Relaxed structures from a DFT study of these cases:
- MoCl5 adsorbed on a full inhibitor layer of pyrrole (bound by pyrrole → C4H4N* + ½ H2; 3.9 per nm²) on bare TiN(100)
- MoCl5 adsorbed on a full inhibitor layer of pyrrole (bound by pyrrole → C4H4N* + ½ H2; 3.9 per nm²), less one molecule per cell, on bare TiN(100)
- the reaction MoCl5 → MoCl4* + Cl* at a full inhibitor layer of pyrrole (bound by pyrrole → C4H4N* + ½ H2; 3.9 per nm²), less one molecule per cell, on bare TiN(100)

They can include metastable forms and reference structures, such as a clean host or a free molecule. Learned potentials proposed many of the starting structures, and made any amorphous part.

A slab (C28Cl5H28MoN87Ti80, net moment 2.2 μB), relaxed in r2SCAN+rVV10 with the first 80 atoms held:
229
Lattice="13.3585 0 0 0 13.3585 0 0 0 27.5" pbc="T T F"
N 0 0 6
N 6.679 0 6
Ti 4.676 0.668 6
Ti 11.355 0.668 6
N 2.672 1.336 6
N 9.351 1.336 6
Ti 0.668 2.004 6
Ti 7.347 2.004 6
N 5.343 2.672 6
N 12.023 2.672 6
Ti 3.34 3.34 6
Ti 10.019 3.34 6
N 1.336 4.008 6
N 8.015 4.008 6
Ti 6.011 4.676 6
Ti 12.691 4.676 6
N 4.008 5.343 6
N 10.687 5.343 6
Ti 2.004 6.011 6
Ti 8.683 6.011 6
N 0 6.679 6
N 6.679 6.679 6
Ti 4.676 7.347 6
Ti 11.355 7.347 6
N 2.672 8.015 6
N 9.351 8.015 6
Ti 0.668 8.683 6
Ti 7.347 8.683 6
N 5.343 9.351 6
N 12.023 9.351 6
Ti 3.34 10.019 6
Ti 10.019 10.019 6
N 1.336 10.687 6
N 8.015 10.687 6
Ti 6.011 11.355 6
Ti 12.691 11.355 6
N 4.008 12.023 6
N 10.687 12.023 6
Ti 2.004 12.691 6
Ti 8.683 12.691 6
Ti 0 0 8.112
Ti 6.679 0 8.112
N 4.676 0.668 8.112
N 11.355 0.668 8.112
Ti 2.672 1.336 8.112
Ti 9.351 1.336 8.112
N 0.668 2.004 8.112
N 7.347 2.004 8.112
Ti 5.343 2.672 8.112
Ti 12.023 2.672 8.112
N 3.34 3.34 8.112
N 10.019 3.34 8.112
Ti 1.336 4.008 8.112
Ti 8.015 4.008 8.112
N 6.011 4.676 8.112
N 12.691 4.676 8.112
Ti 4.008 5.343 8.112
Ti 10.687 5.343 8.112
N 2.004 6.011 8.112
N 8.683 6.011 8.112
Ti 0 6.679 8.112
Ti 6.679 6.679 8.112
N 4.676 7.347 8.112
N 11.355 7.347 8.112
Ti 2.672 8.015 8.112
Ti 9.351 8.015 8.112
N 0.668 8.683 8.112
N 7.347 8.683 8.112
Ti 5.343 9.351 8.112
Ti 12.023 9.351 8.112
N 3.34 10.019 8.112
N 10.019 10.019 8.112
Ti 1.336 10.687 8.112
Ti 8.015 10.687 8.112
N 6.011 11.355 8.112
N 12.691 11.355 8.112
Ti 4.008 12.023 8.112
Ti 10.687 12.023 8.112
N 2.004 12.691 8.112
N 8.683 12.691 8.112
Ti 4.67 0.702 10.242
Ti 11.35 0.668 10.233
Ti 0.681 2.007 10.212
Ti 7.351 1.998 10.232
N 12.021 2.676 10.241
Ti 3.343 3.329 10.229
Ti 9.999 3.312 10.229
N 8.012 4.007 10.244
Ti 6.002 4.633 10.238
Ti 12.683 4.692 10.223
N 10.681 5.338 10.248
N 4.014 5.351 10.249
Ti 1.995 6.018 10.2
Ti 8.688 6.026 10.203
Ti 4.699 7.387 10.241
Ti 11.369 7.352 10.21
Ti 0.663 8.696 10.233
Ti 7.348 8.697 10.233
N 12.023 9.356 10.245
Ti 3.324 10.02 10.234
Ti 10.01 10 10.222
Ti 6.023 11.308 10.244
Ti 12.72 11.348 10.225
N 10.694 12.015 10.247
Ti 1.981 12.683 10.227
Ti 8.685 12.703 10.229
N 13.352 0.006 10.258
N 2.667 1.332 10.27
N 9.35 1.329 10.253
N 5.342 2.666 10.26
N 1.337 4.018 10.255
N 0.002 6.685 10.251
N 6.679 6.672 10.253
N 2.675 8.016 10.254
N 9.354 8.012 10.26
N 5.343 9.353 10.262
N 1.338 10.686 10.255
N 8.024 10.689 10.268
N 4.011 12.027 10.254
N 6.67 13.346 10.25
N 0.664 2.081 12.237
Ti 12.015 2.672 12.238
Ti 4.017 5.335 12.242
N 2.045 6.02 12.233
N 8.677 5.995 12.239
Ti 3.995 12.014 12.245
Ti 10.686 12.028 12.24
Ti 6.688 13.35 12.245
N 7.346 1.995 12.321
N 10.013 3.334 12.343
N 3.319 3.354 12.35
Ti 1.331 4.049 12.308
Ti 8.01 3.999 12.252
N 12.657 4.676 12.32
Ti 10.66 5.348 12.297
Ti 6.698 6.67 12.265
N 11.37 7.332 12.267
Ti 2.674 8.01 12.268
N 0.672 8.684 12.31
N 7.369 8.669 12.326
Ti 12.01 9.335 12.346
N 3.325 10.02 12.324
N 10.04 10 12.276
N 12.69 11.371 12.348
N 2.005 12.683 12.269
N 8.687 12.682 12.305
Ti 0.006 0.002 12.4
N 4.663 0.65 12.359
N 11.354 0.666 12.357
Ti 2.644 1.365 12.352
N 6.012 4.673 12.373
Ti 13.342 6.665 12.394
N 4.682 7.339 12.368
Ti 9.359 7.987 12.363
Ti 8.06 10.659 12.396
N 6.017 11.358 12.367
Ti 9.346 1.323 12.521
Ti 5.319 2.654 12.49
Ti 5.366 9.36 12.502
Ti 1.309 10.701 12.543
N 0.432 0.567 14.35
N 0.433 6.371 14.406
N 9.218 1.231 14.514
N 5.235 2.551 14.519
N 5.379 9.409 14.513
N 1.301 10.864 14.538
H 2.491 0.003 14.579
H 0.19 4.244 14.581
N 9.405 7.427 14.613
C 1.764 0.8 14.695
C 0.859 5.085 14.702
C 10.262 6.314 14.713
H 11.333 6.462 14.736
Cl 11.95 9.132 14.727
H 3.353 10.295 14.808
Cl 8.587 10.665 14.801
H 5.232 0.434 14.872
H 7.767 2.772 14.876
C 8.137 6.933 14.916
H 4.804 7.384 14.889
H 1.222 8.285 14.934
H 11.968 1.462 14.984
H 5.199 4.636 15.002
C 1.36 7.212 14.961
H 7.305 7.62 15.006
H 5.889 11.438 14.97
H 10.563 12.981 15.012
C 13.048 1.449 15.063
C 9.546 5.189 15.07
H 12.727 11.584 15.111
C 8.186 5.582 15.196
C 2.499 10.772 15.247
C 5.248 1.421 15.311
C 8.488 2.097 15.31
H 9.95 4.215 15.304
C 5.032 8.342 15.326
C 9.924 0.414 15.378
C 5.219 3.625 15.382
C 5.592 10.48 15.361
C 0.377 11.377 15.418
H 7.366 4.964 15.531
C 2.029 5.126 15.454
C 2.349 6.484 15.615
C 1.812 1.782 15.692
C 0.497 2.193 15.925
H 2.557 4.284 15.87
H 2.709 2.089 16.21
H 3.149 6.9 16.201
Mo 9.969 9.016 16.213
C 2.309 11.213 16.538
C 5.252 1.77 16.641
C 8.756 1.858 16.633
H 0.155 2.925 16.64
C 5.035 8.731 16.644
C 0.95 11.592 16.649
C 9.674 0.773 16.679
C 5.226 3.187 16.69
C 5.397 10.102 16.663
Cl 10.827 10.864 17.269
H 3.056 11.228 17.314
Cl 11.211 7.48 17.433
H 5.274 1.088 17.477
H 8.314 2.373 17.472
H 4.829 8.107 17.5
H 5.53 10.727 17.532
H 0.443 11.975 17.52
H 10.08 0.297 17.556
H 5.216 3.81 17.572
Cl 8.175 8.661 17.581

A slab (C28H28N87Ti80), relaxed in r2SCAN+rVV10 with the first 80 atoms held:
223
Lattice="13.3585 0 0 0 13.3585 0 0 0 25" pbc="T T F"
N 0 0 6
N 6.679 0 6
Ti 4.676 0.668 6
Ti 11.355 0.668 6
N 2.672 1.336 6
N 9.351 1.336 6
Ti 0.668 2.004 6
Ti 7.347 2.004 6
N 5.343 2.672 6
N 12.023 2.672 6
Ti 3.34 3.34 6
Ti 10.019 3.34 6
N 1.336 4.008 6
N 8.015 4.008 6
Ti 6.011 4.676 6
Ti 12.691 4.676 6
N 4.008 5.343 6
N 10.687 5.343 6
Ti 2.004 6.011 6
Ti 8.683 6.011 6
N 0 6.679 6
N 6.679 6.679 6
Ti 4.676 7.347 6
Ti 11.355 7.347 6
N 2.672 8.015 6
N 9.351 8.015 6
Ti 0.668 8.683 6
Ti 7.347 8.683 6
N 5.343 9.351 6
N 12.023 9.351 6
Ti 3.34 10.019 6
Ti 10.019 10.019 6
N 1.336 10.687 6
N 8.015 10.687 6
Ti 6.011 11.355 6
Ti 12.691 11.355 6
N 4.008 12.023 6
N 10.687 12.023 6
Ti 2.004 12.691 6
Ti 8.683 12.691 6
Ti 0 0 8.112
Ti 6.679 0 8.112
N 4.676 0.668 8.112
N 11.355 0.668 8.112
Ti 2.672 1.336 8.112
Ti 9.351 1.336 8.112
N 0.668 2.004 8.112
N 7.347 2.004 8.112
Ti 5.343 2.672 8.112
Ti 12.023 2.672 8.112
N 3.34 3.34 8.112
N 10.019 3.34 8.112
Ti 1.336 4.008 8.112
Ti 8.015 4.008 8.112
N 6.011 4.676 8.112
N 12.691 4.676 8.112
Ti 4.008 5.343 8.112
Ti 10.687 5.343 8.112
N 2.004 6.011 8.112
N 8.683 6.011 8.112
Ti 0 6.679 8.112
Ti 6.679 6.679 8.112
N 4.676 7.347 8.112
N 11.355 7.347 8.112
Ti 2.672 8.015 8.112
Ti 9.351 8.015 8.112
N 0.668 8.683 8.112
N 7.347 8.683 8.112
Ti 5.343 9.351 8.112
Ti 12.023 9.351 8.112
N 3.34 10.019 8.112
N 10.019 10.019 8.112
Ti 1.336 10.687 8.112
Ti 8.015 10.687 8.112
N 6.011 11.355 8.112
N 12.691 11.355 8.112
Ti 4.008 12.023 8.112
Ti 10.687 12.023 8.112
N 2.004 12.691 8.112
N 8.683 12.691 8.112
Ti 4.683 0.7 10.233
Ti 11.359 0.66 10.227
Ti 0.663 2.007 10.221
Ti 7.342 2.001 10.226
Ti 3.348 3.335 10.225
Ti 10.019 3.325 10.242
N 8.018 4.007 10.249
Ti 6.006 4.639 10.233
Ti 12.684 4.689 10.228
N 4.013 5.351 10.246
Ti 1.994 6.014 10.199
Ti 8.695 6.029 10.208
N 6.679 6.669 10.248
Ti 11.357 7.339 10.22
Ti 4.689 7.383 10.234
N 2.673 8.015 10.249
Ti 0.671 8.691 10.229
Ti 7.354 8.678 10.223
N 12.024 9.357 10.248
Ti 3.325 10.021 10.227
Ti 10.013 10.007 10.236
N 8.015 10.686 10.248
Ti 6.002 11.318 10.237
Ti 12.71 11.37 10.227
N 4.005 12.031 10.249
Ti 1.978 12.678 10.23
Ti 8.687 12.709 10.205
N 6.673 13.348 10.249
N 13.356 0.008 10.258
N 2.667 1.332 10.255
N 9.352 1.337 10.261
N 5.343 2.67 10.255
N 12.024 2.674 10.256
N 1.337 4.014 10.254
N 10.682 5.338 10.256
N 0 6.685 10.252
N 9.358 8.015 10.265
N 5.342 9.351 10.254
N 1.335 10.687 10.256
N 10.685 12.017 10.253
Ti 4.021 5.339 12.241
N 2.046 6.022 12.234
Ti 12.033 9.357 12.243
Ti 4.011 12.021 12.236
N 8.646 12.66 12.244
Ti 6.696 0 12.257
N 11.353 0.669 12.286
Ti 2.651 1.358 12.265
N 7.354 1.999 12.324
N 0.691 2.053 12.279
Ti 12.039 2.669 12.287
N 3.325 3.354 12.338
Ti 1.345 4.049 12.306
Ti 8.007 3.991 12.251
N 12.664 4.676 12.319
Ti 10.659 5.343 12.316
N 8.658 5.982 12.254
Ti 6.701 6.681 12.25
N 11.387 7.36 12.298
Ti 2.662 8.008 12.262
N 0.66 8.675 12.315
N 7.372 8.671 12.316
N 3.333 10.023 12.335
Ti 8.007 10.668 12.253
Ti 10.647 12.026 12.292
N 2.006 12.698 12.332
N 4.668 0.657 12.358
Ti 9.374 1.343 12.414
N 10.014 3.331 12.394
N 6.016 4.676 12.364
Ti 13.347 6.669 12.396
N 4.677 7.337 12.354
Ti 9.389 8.026 12.427
N 10.018 10.015 12.387
N 6.009 11.355 12.361
N 12.679 11.364 12.352
Ti 13.345 13.353 12.423
Ti 5.324 2.657 12.469
Ti 5.335 9.336 12.454
Ti 1.33 10.698 12.479
N 13.317 0.511 14.431
N 9.414 0.743 14.441
N 0.438 6.295 14.417
N 9.551 7.421 14.443
N 5.257 2.611 14.511
H 0.281 4.152 14.525
N 5.439 9.253 14.489
N 1.256 10.626 14.502
H 11.343 6.235 14.595
H 11.113 12.79 14.613
H 11.511 1.665 14.665
C 0.92 5.016 14.663
C 10.26 6.247 14.69
C 10.037 12.895 14.731
H 4.523 0.642 14.929
C 12.567 1.58 14.894
H 5.962 4.585 14.912
H 4.796 7.262 14.888
H 12.502 10.747 14.858
H 6.169 11.214 14.885
C 8.169 0.668 15.005
H 7.486 1.504 14.958
C 1.333 7.149 14.998
C 8.329 7.253 15.019
H 7.594 8.044 14.991
H 1.162 8.217 14.991
H 3.34 10.428 14.981
H 1.897 13.155 14.954
C 1.156 0.571 15.095
C 4.845 1.588 15.338
C 5.611 3.657 15.334
C 5.167 8.182 15.306
C 5.908 10.258 15.304
C 0.122 10.591 15.288
C 2.095 5.075 15.409
C 9.468 5.367 15.429
C 2.331 10.487 15.358
C 9.188 12.083 15.477
C 8.231 6.004 15.632
C 2.358 6.44 15.621
C 7.993 12.809 15.652
H 2.659 4.232 15.782
H 9.775 4.405 15.816
C 13.272 2.26 15.878
H 9.428 11.112 15.887
C 1.167 1.632 15.991
H 7.395 5.636 16.203
H 3.15 6.874 16.207
H 7.133 12.528 16.238
H 12.907 3.09 16.464
C 5.448 8.501 16.619
C 5.926 9.834 16.618
C 0.47 10.436 16.612
H 1.974 1.884 16.661
C 4.944 1.975 16.658
C 5.436 3.304 16.657
C 1.885 10.376 16.657
H 13.146 10.387 17.446
H 4.697 1.37 17.518
H 5.637 3.923 17.518
H 5.332 7.853 17.475
H 2.51 10.253 17.529
H 6.239 10.412 17.474

A slab (C28H28N87Ti80), relaxed in r2SCAN+rVV10 with the first 80 atoms held:
223
Lattice="13.3585 0 0 0 13.3585 0 0 0 25" pbc="T T F"
N 0 0 6
N 6.679 0 6
Ti 4.676 0.668 6
Ti 11.355 0.668 6
N 2.672 1.336 6
N 9.351 1.336 6
Ti 0.668 2.004 6
Ti 7.347 2.004 6
N 5.343 2.672 6
N 12.023 2.672 6
Ti 3.34 3.34 6
Ti 10.019 3.34 6
N 1.336 4.008 6
N 8.015 4.008 6
Ti 6.011 4.676 6
Ti 12.691 4.676 6
N 4.008 5.343 6
N 10.687 5.343 6
Ti 2.004 6.011 6
Ti 8.683 6.011 6
N 0 6.679 6
N 6.679 6.679 6
Ti 4.676 7.347 6
Ti 11.355 7.347 6
N 2.672 8.015 6
N 9.351 8.015 6
Ti 0.668 8.683 6
Ti 7.347 8.683 6
N 5.343 9.351 6
N 12.023 9.351 6
Ti 3.34 10.019 6
Ti 10.019 10.019 6
N 1.336 10.687 6
N 8.015 10.687 6
Ti 6.011 11.355 6
Ti 12.691 11.355 6
N 4.008 12.023 6
N 10.687 12.023 6
Ti 2.004 12.691 6
Ti 8.683 12.691 6
Ti 0 0 8.112
Ti 6.679 0 8.112
N 4.676 0.668 8.112
N 11.355 0.668 8.112
Ti 2.672 1.336 8.112
Ti 9.351 1.336 8.112
N 0.668 2.004 8.112
N 7.347 2.004 8.112
Ti 5.343 2.672 8.112
Ti 12.023 2.672 8.112
N 3.34 3.34 8.112
N 10.019 3.34 8.112
Ti 1.336 4.008 8.112
Ti 8.015 4.008 8.112
N 6.011 4.676 8.112
N 12.691 4.676 8.112
Ti 4.008 5.343 8.112
Ti 10.687 5.343 8.112
N 2.004 6.011 8.112
N 8.683 6.011 8.112
Ti 0 6.679 8.112
Ti 6.679 6.679 8.112
N 4.676 7.347 8.112
N 11.355 7.347 8.112
Ti 2.672 8.015 8.112
Ti 9.351 8.015 8.112
N 0.668 8.683 8.112
N 7.347 8.683 8.112
Ti 5.343 9.351 8.112
Ti 12.023 9.351 8.112
N 3.34 10.019 8.112
N 10.019 10.019 8.112
Ti 1.336 10.687 8.112
Ti 8.015 10.687 8.112
N 6.011 11.355 8.112
N 12.691 11.355 8.112
Ti 4.008 12.023 8.112
Ti 10.687 12.023 8.112
N 2.004 12.691 8.112
N 8.683 12.691 8.112
Ti 4.679 0.706 10.236
Ti 11.359 0.669 10.227
Ti 0.663 2.002 10.225
Ti 7.341 2.003 10.217
Ti 3.344 3.335 10.23
Ti 10.009 3.31 10.248
N 8.017 4.01 10.247
Ti 6.002 4.639 10.232
Ti 12.681 4.687 10.234
N 4.013 5.352 10.249
Ti 1.995 6.013 10.199
Ti 8.697 6.032 10.211
Ti 11.359 7.34 10.216
Ti 4.691 7.385 10.241
Ti 0.674 8.686 10.227
Ti 7.355 8.678 10.223
N 12.027 9.356 10.245
Ti 3.324 10.02 10.228
Ti 10.011 9.995 10.224
N 8.018 10.692 10.243
Ti 6.002 11.315 10.225
Ti 12.725 11.368 10.217
N 4.005 12.032 10.247
N 10.69 12.015 10.241
Ti 1.979 12.682 10.228
Ti 8.689 12.723 10.217
N 6.671 13.349 10.24
N 13.355 0.007 10.258
N 2.665 1.334 10.261
N 9.35 1.335 10.253
N 5.34 2.672 10.255
N 12.021 2.675 10.258
N 1.334 4.012 10.259
N 10.681 5.334 10.262
N 0 6.682 10.253
N 6.679 6.669 10.251
N 2.676 8.014 10.251
N 9.357 8.013 10.261
N 5.343 9.351 10.256
N 1.34 10.685 10.253
Ti 6.678 0.003 12.233
Ti 8.008 3.99 12.246
Ti 4.018 5.338 12.247
N 2.044 6.019 12.236
Ti 12.034 9.349 12.237
Ti 8.017 10.676 12.239
Ti 4.007 12.023 12.233
Ti 10.682 12.024 12.226
N 11.344 0.652 12.312
Ti 2.65 1.36 12.284
N 7.339 1.999 12.297
N 0.675 2.05 12.284
Ti 12.019 2.655 12.284
N 3.323 3.353 12.344
Ti 1.333 4.048 12.311
N 12.661 4.674 12.325
Ti 10.664 5.35 12.317
N 8.663 5.979 12.263
Ti 6.7 6.683 12.255
N 11.385 7.361 12.296
Ti 2.67 8.008 12.267
N 0.662 8.674 12.313
N 7.376 8.675 12.311
N 3.339 10.024 12.335
N 6.014 11.366 12.337
N 12.685 11.357 12.34
N 2.005 12.693 12.319
N 8.675 12.667 12.314
N 4.668 0.659 12.366
N 10.006 3.332 12.387
N 6.015 4.678 12.359
Ti 13.353 6.671 12.397
N 4.682 7.344 12.374
Ti 9.381 8.03 12.43
N 10.025 10.021 12.377
Ti 13.354 13.346 12.438
Ti 9.331 1.311 12.474
Ti 5.332 2.664 12.49
Ti 5.349 9.362 12.46
Ti 1.332 10.694 12.482
N 0.06 0.429 14.439
N 0.444 6.326 14.423
N 9.506 7.476 14.436
N 9.152 1.089 14.481
N 5.324 2.658 14.518
N 5.537 9.448 14.49
N 1.28 10.642 14.498
H 0.24 4.188 14.568
H 11.386 6.44 14.632
C 0.897 5.041 14.689
C 10.31 6.384 14.75
H 11.522 1.372 14.79
H 6.474 11.353 14.837
H 9.519 12.348 14.796
H 2.098 13.28 14.837
H 5.666 4.735 14.906
H 7.498 7.96 14.946
H 12.529 10.774 14.868
C 1.299 0.63 15.005
H 4.955 0.591 14.958
C 12.589 1.396 14.971
H 8.654 3.104 15.001
C 1.37 7.171 14.972
C 8.293 7.231 15.011
H 4.708 7.548 14.959
H 1.218 8.242 14.956
H 3.371 10.461 14.969
C 9.31 13.308 15.248
C 5.463 3.763 15.331
C 5.18 8.435 15.347
C 6.134 10.423 15.266
C 2.362 10.51 15.35
C 0.15 10.602 15.29
C 5.105 1.584 15.355
C 8.862 2.109 15.361
C 2.087 5.086 15.408
C 9.595 5.486 15.537
C 2.39 6.448 15.588
C 8.299 6.016 15.69
H 2.644 4.241 15.785
C 1.257 1.689 15.9
C 13.29 2.169 15.888
H 9.992 4.588 15.987
H 3.198 6.867 16.164
H 7.488 5.594 16.263
H 2.079 2.025 16.513
H 12.875 2.954 16.503
C 9.14 0.249 16.58
C 5.527 8.757 16.643
C 6.143 10.031 16.59
C 0.506 10.448 16.611
C 8.843 1.636 16.652
C 5.106 1.999 16.669
C 5.33 3.399 16.654
C 1.922 10.395 16.65
H 13.186 10.398 17.448
H 6.539 10.601 17.416
H 9.214 12.913 17.403
H 4.967 1.368 17.534
H 8.613 2.208 17.537
H 5.394 4.057 17.507
H 5.364 8.149 17.52
H 2.55 10.279 17.519

A slab (C28Cl5H28MoN87Ti80, net moment 2.2 μB), relaxed in r2SCAN+rVV10 with the first 80 atoms held:
229
Lattice="13.3585 0 0 0 13.3585 0 0 0 27.5" pbc="T T F"
N 0 0 6
N 6.679 0 6
Ti 4.676 0.668 6
Ti 11.355 0.668 6
N 2.672 1.336 6
N 9.351 1.336 6
Ti 0.668 2.004 6
Ti 7.347 2.004 6
N 5.343 2.672 6
N 12.023 2.672 6
Ti 3.34 3.34 6
Ti 10.019 3.34 6
N 1.336 4.008 6
N 8.015 4.008 6
Ti 6.011 4.676 6
Ti 12.691 4.676 6
N 4.008 5.343 6
N 10.687 5.343 6
Ti 2.004 6.011 6
Ti 8.683 6.011 6
N 0 6.679 6
N 6.679 6.679 6
Ti 4.676 7.347 6
Ti 11.355 7.347 6
N 2.672 8.015 6
N 9.351 8.015 6
Ti 0.668 8.683 6
Ti 7.347 8.683 6
N 5.343 9.351 6
N 12.023 9.351 6
Ti 3.34 10.019 6
Ti 10.019 10.019 6
N 1.336 10.687 6
N 8.015 10.687 6
Ti 6.011 11.355 6
Ti 12.691 11.355 6
N 4.008 12.023 6
N 10.687 12.023 6
Ti 2.004 12.691 6
Ti 8.683 12.691 6
Ti 0 0 8.112
Ti 6.679 0 8.112
N 4.676 0.668 8.112
N 11.355 0.668 8.112
Ti 2.672 1.336 8.112
Ti 9.351 1.336 8.112
N 0.668 2.004 8.112
N 7.347 2.004 8.112
Ti 5.343 2.672 8.112
Ti 12.023 2.672 8.112
N 3.34 3.34 8.112
N 10.019 3.34 8.112
Ti 1.336 4.008 8.112
Ti 8.015 4.008 8.112
N 6.011 4.676 8.112
N 12.691 4.676 8.112
Ti 4.008 5.343 8.112
Ti 10.687 5.343 8.112
N 2.004 6.011 8.112
N 8.683 6.011 8.112
Ti 0 6.679 8.112
Ti 6.679 6.679 8.112
N 4.676 7.347 8.112
N 11.355 7.347 8.112
Ti 2.672 8.015 8.112
Ti 9.351 8.015 8.112
N 0.668 8.683 8.112
N 7.347 8.683 8.112
Ti 5.343 9.351 8.112
Ti 12.023 9.351 8.112
N 3.34 10.019 8.112
N 10.019 10.019 8.112
Ti 1.336 10.687 8.112
Ti 8.015 10.687 8.112
N 6.011 11.355 8.112
N 12.691 11.355 8.112
Ti 4.008 12.023 8.112
Ti 10.687 12.023 8.112
N 2.004 12.691 8.112
N 8.683 12.691 8.112
Ti 4.67 0.702 10.242
Ti 11.348 0.668 10.233
Ti 0.681 2.007 10.212
Ti 7.351 1.997 10.233
N 12.021 2.677 10.241
Ti 3.344 3.328 10.228
Ti 9.998 3.312 10.23
N 8.012 4.007 10.245
Ti 6.003 4.634 10.238
Ti 12.683 4.693 10.222
N 10.681 5.338 10.248
N 4.013 5.351 10.248
Ti 1.995 6.019 10.201
Ti 8.689 6.026 10.203
Ti 4.699 7.387 10.24
Ti 11.37 7.352 10.211
Ti 0.664 8.696 10.232
Ti 7.348 8.698 10.233
N 12.023 9.356 10.245
Ti 3.325 10.02 10.233
Ti 10.011 10 10.223
Ti 6.022 11.308 10.245
Ti 12.72 11.349 10.223
N 10.693 12.015 10.247
Ti 1.981 12.683 10.226
Ti 8.685 12.702 10.229
N 13.352 0.007 10.258
N 2.667 1.332 10.269
N 9.349 1.329 10.254
N 5.342 2.666 10.26
N 1.337 4.019 10.255
N 0.003 6.686 10.251
N 6.679 6.672 10.253
N 2.675 8.016 10.254
N 9.354 8.012 10.26
N 5.343 9.353 10.261
N 1.338 10.686 10.254
N 8.024 10.689 10.268
N 4.011 12.027 10.254
N 6.67 13.345 10.251
N 0.663 2.082 12.235
Ti 12.015 2.672 12.238
Ti 4.017 5.335 12.24
N 2.044 6.02 12.237
N 8.677 5.995 12.241
Ti 3.995 12.013 12.247
Ti 10.687 12.027 12.24
Ti 6.686 13.349 12.246
N 7.346 1.994 12.322
N 10.013 3.335 12.344
N 3.319 3.354 12.349
Ti 1.331 4.05 12.307
Ti 8.011 3.999 12.253
N 12.658 4.677 12.32
Ti 10.661 5.349 12.295
Ti 6.699 6.669 12.265
N 11.37 7.333 12.266
Ti 2.673 8.011 12.268
N 0.673 8.686 12.311
N 7.37 8.668 12.324
Ti 12.012 9.336 12.348
N 3.327 10.019 12.323
N 10.04 10 12.275
N 2.004 12.684 12.265
N 8.687 12.682 12.305
Ti 0.006 0.001 12.399
N 4.662 0.65 12.359
N 11.354 0.666 12.356
Ti 2.643 1.366 12.353
N 6.011 4.673 12.374
Ti 13.344 6.666 12.397
N 4.682 7.338 12.363
Ti 9.36 7.988 12.364
Ti 8.059 10.659 12.396
N 6.016 11.356 12.373
N 12.691 11.371 12.35
Ti 9.344 1.323 12.521
Ti 5.319 2.654 12.49
Ti 5.366 9.356 12.505
Ti 1.309 10.701 12.545
N 0.441 0.564 14.347
N 0.422 6.377 14.408
N 9.211 1.23 14.514
N 5.233 2.553 14.519
N 5.377 9.374 14.517
N 1.325 10.869 14.54
H 2.507 0.019 14.562
H 0.182 4.251 14.584
N 9.408 7.437 14.618
C 1.775 0.812 14.677
C 0.847 5.093 14.714
C 10.261 6.318 14.714
H 11.333 6.463 14.738
Cl 11.95 9.133 14.725
H 3.395 10.35 14.781
Cl 8.582 10.664 14.801
H 5.235 0.437 14.876
H 7.763 2.773 14.882
C 8.138 6.948 14.922
H 4.788 7.349 14.875
H 1.205 8.295 14.936
H 11.974 1.44 15.001
H 5.184 4.64 14.998
C 1.342 7.222 14.97
H 7.306 7.636 15.009
H 5.899 11.396 14.995
H 10.554 12.977 15.009
C 13.056 1.439 15.067
C 9.539 5.198 15.074
H 12.748 11.553 15.14
C 8.181 5.597 15.2
C 2.541 10.827 15.223
C 5.247 1.425 15.312
C 8.486 2.097 15.313
H 9.939 4.221 15.305
C 5.026 8.3 15.32
C 9.921 0.414 15.376
C 5.208 3.629 15.38
C 5.604 10.433 15.376
C 0.408 11.377 15.43
H 7.357 4.985 15.536
C 2.008 5.14 15.48
C 2.323 6.499 15.64
C 1.823 1.797 15.672
C 0.507 2.193 15.919
H 2.532 4.301 15.905
H 2.722 2.113 16.18
H 3.115 6.921 16.233
Mo 9.966 9.015 16.216
C 2.369 11.293 16.509
C 5.243 1.776 16.642
C 8.759 1.859 16.636
H 0.164 2.922 16.638
C 5.037 8.674 16.641
C 1.003 11.635 16.644
C 9.677 0.774 16.678
C 5.213 3.193 16.689
C 5.41 10.042 16.675
Cl 10.821 10.875 17.252
H 3.133 11.346 17.267
Cl 11.206 7.476 17.432
H 5.264 1.096 17.479
H 8.321 2.374 17.477
H 4.831 8.042 17.491
H 0.504 12.022 17.518
H 10.087 0.297 17.553
H 5.195 3.817 17.57
Cl 8.188 8.669 17.609
H 5.552 10.654 17.552
